Relaxed structures from a DFT study of Au on Ta's site in Ta (Im-3m)

They can include metastable forms and reference structures, such as a clean host or a free molecule. Learned potentials proposed many of the starting structures, and made any amorphous part.

A periodic cell (AuTa215), relaxed in r2SCAN:
216
Lattice="-9.9163 9.9163 9.9163 9.9163 -9.9163 9.9163 9.9163 9.9163 -9.9163" pbc="T T T"
Ta 8.241 8.241 -8.241
Ta 6.607 6.607 -6.607
Ta 9.916 6.62 -6.62
Ta 6.62 9.916 -6.62
Ta 4.958 4.958 -4.958
Ta 8.267 4.958 -4.958
Ta 11.566 4.958 -4.958
Ta 4.958 8.267 -4.958
Ta 8.268 8.268 -4.968
Ta 4.958 11.566 -4.958
Ta 3.309 3.309 -3.309
Ta 6.608 3.303 -3.303
Ta 9.916 3.306 -3.306
Ta 13.225 3.303 -3.303
Ta 3.303 6.608 -3.303
Ta 6.613 6.613 -3.308
Ta 9.916 6.612 -3.307
Ta 3.306 9.916 -3.306
Ta 6.612 9.916 -3.307
Ta 3.303 13.225 -3.303
Ta 1.675 1.675 -1.675
Ta 8.262 1.653 -1.653
Ta 11.571 1.653 -1.653
Ta 8.263 4.958 -1.653
Ta 11.569 4.958 -1.653
Ta 1.653 8.262 -1.653
Ta 4.958 8.263 -1.653
Ta 8.264 8.264 -1.654
Ta 1.653 11.571 -1.653
Ta 4.958 11.569 -1.653
Ta 4.948 1.648 -1.648
Ta 14.885 1.648 -1.648
Ta 1.648 4.948 -1.648
Ta 4.958 4.958 -1.65
Ta 1.648 14.885 -1.648
Au 0 0 0
Ta 3.317 0 0
Ta 6.624 0 0
Ta 9.916 0 0
Ta 13.209 0 0
Ta 16.515 0 0
Ta 0 3.317 0
Ta 3.296 3.296 0
Ta 6.609 3.304 0
Ta 9.916 3.306 0
Ta 13.223 3.304 0
Ta 0 6.624 0
Ta 3.304 6.609 0
Ta 6.611 6.611 0
Ta 9.916 6.61 0
Ta 0 9.916 0
Ta 3.306 9.916 0
Ta 6.61 9.916 0
Ta 0 13.209 0
Ta 3.304 13.223 0
Ta 0 16.515 0
Ta 4.948 -1.648 1.648
Ta 14.885 -1.648 1.648
Ta 4.948 1.648 1.648
Ta 14.885 1.648 1.648
Ta -1.648 4.948 1.648
Ta 1.648 4.948 1.648
Ta 4.958 4.958 1.65
Ta -1.648 14.885 1.648
Ta 1.648 14.885 1.648
Ta 1.675 -1.675 1.675
Ta 8.262 -1.653 1.653
Ta 11.571 -1.653 1.653
Ta -1.675 1.675 1.675
Ta 1.675 1.675 1.675
Ta 8.262 1.653 1.653
Ta 11.571 1.653 1.653
Ta 8.263 4.958 1.653
Ta 11.569 4.958 1.653
Ta -1.653 8.262 1.653
Ta 1.653 8.262 1.653
Ta 4.958 8.263 1.653
Ta 8.264 8.264 1.654
Ta -1.653 11.571 1.653
Ta 1.653 11.571 1.653
Ta 4.958 11.569 1.653
Ta 3.309 -3.309 3.309
Ta 6.608 -3.303 3.303
Ta 9.916 -3.306 3.306
Ta 13.225 -3.303 3.303
Ta 0 0 3.317
Ta 3.296 0 3.296
Ta 6.609 0 3.304
Ta 9.916 0 3.306
Ta 13.223 0 3.304
Ta -3.309 3.309 3.309
Ta 0 3.296 3.296
Ta 3.309 3.309 3.309
Ta 6.608 3.303 3.303
Ta 9.916 3.306 3.306
Ta 13.225 3.303 3.303
Ta -3.303 6.608 3.303
Ta 0 6.609 3.304
Ta 3.303 6.608 3.303
Ta 6.613 6.613 3.308
Ta 9.916 6.612 3.307
Ta -3.306 9.916 3.306
Ta 0 9.916 3.306
Ta 3.306 9.916 3.306
Ta 6.612 9.916 3.307
Ta -3.303 13.225 3.303
Ta 0 13.223 3.304
Ta 3.303 13.225 3.303
Ta 1.648 -1.648 4.948
Ta -1.648 1.648 4.948
Ta 1.648 1.648 4.948
Ta 4.958 -4.958 4.958
Ta 8.267 -4.958 4.958
Ta 11.566 -4.958 4.958
Ta 8.263 -1.653 4.958
Ta 11.569 -1.653 4.958
Ta 4.958 -1.65 4.958
Ta 4.958 1.65 4.958
Ta 8.263 1.653 4.958
Ta 11.569 1.653 4.958
Ta -4.958 4.958 4.958
Ta -1.65 4.958 4.958
Ta 1.65 4.958 4.958
Ta 4.958 4.958 4.958
Ta 8.267 4.958 4.958
Ta 11.566 4.958 4.958
Ta -4.958 8.267 4.958
Ta -1.653 8.263 4.958
Ta 1.653 8.263 4.958
Ta 4.958 8.267 4.958
Ta 8.268 8.268 4.968
Ta -4.958 11.566 4.958
Ta -1.653 11.569 4.958
Ta 1.653 11.569 4.958
Ta 4.958 11.566 4.958
Ta 6.607 -6.607 6.607
Ta 9.916 -6.62 6.62
Ta 3.303 -3.303 6.608
Ta 6.613 -3.308 6.613
Ta 9.916 -3.307 6.612
Ta 0 0 6.624
Ta 3.304 0 6.609
Ta 6.611 0 6.611
Ta 9.916 0 6.61
Ta -3.303 3.303 6.608
Ta 0 3.304 6.609
Ta 3.303 3.303 6.608
Ta 6.613 3.308 6.613
Ta 9.916 3.307 6.612
Ta -6.607 6.607 6.607
Ta -3.308 6.613 6.613
Ta 0 6.611 6.611
Ta 3.308 6.613 6.613
Ta 6.607 6.607 6.607
Ta 9.916 6.62 6.62
Ta -6.62 9.916 6.62
Ta -3.307 9.916 6.612
Ta 0 9.916 6.61
Ta 3.307 9.916 6.612
Ta 6.62 9.916 6.62
Ta 8.241 -8.241 8.241
Ta -8.241 8.241 8.241
Ta 8.241 8.241 8.241
Ta 4.958 -4.958 8.267
Ta 8.268 -4.968 8.268
Ta 1.653 -1.653 8.262
Ta 4.958 -1.653 8.263
Ta 8.264 -1.654 8.264
Ta -1.653 1.653 8.262
Ta 1.653 1.653 8.262
Ta 4.958 1.653 8.263
Ta 8.264 1.654 8.264
Ta -4.958 4.958 8.267
Ta -1.653 4.958 8.263
Ta 1.653 4.958 8.263
Ta 4.958 4.958 8.267
Ta 8.268 4.968 8.268
Ta -4.968 8.268 8.268
Ta -1.654 8.264 8.264
Ta 1.654 8.264 8.264
Ta 4.968 8.268 8.268
Ta 6.62 -6.62 9.916
Ta 3.306 -3.306 9.916
Ta 6.612 -3.307 9.916
Ta 0 0 9.916
Ta 3.306 0 9.916
Ta 6.61 0 9.916
Ta -3.306 3.306 9.916
Ta 0 3.306 9.916
Ta 3.306 3.306 9.916
Ta 6.612 3.307 9.916
Ta -6.62 6.62 9.916
Ta -3.307 6.612 9.916
Ta 0 6.61 9.916
Ta 3.307 6.612 9.916
Ta 6.62 6.62 9.916
Ta 4.958 -4.958 11.566
Ta 1.653 -1.653 11.571
Ta 4.958 -1.653 11.569
Ta -1.653 1.653 11.571
Ta 1.653 1.653 11.571
Ta 4.958 1.653 11.569
Ta -4.958 4.958 11.566
Ta -1.653 4.958 11.569
Ta 1.653 4.958 11.569
Ta 4.958 4.958 11.566
Ta 3.303 -3.303 13.225
Ta 0 0 13.209
Ta 3.304 0 13.223
Ta -3.303 3.303 13.225
Ta 0 3.304 13.223
Ta 3.303 3.303 13.225
Ta 1.648 -1.648 14.885
Ta -1.648 1.648 14.885
Ta 1.648 1.648 14.885
Ta 0 0 16.515
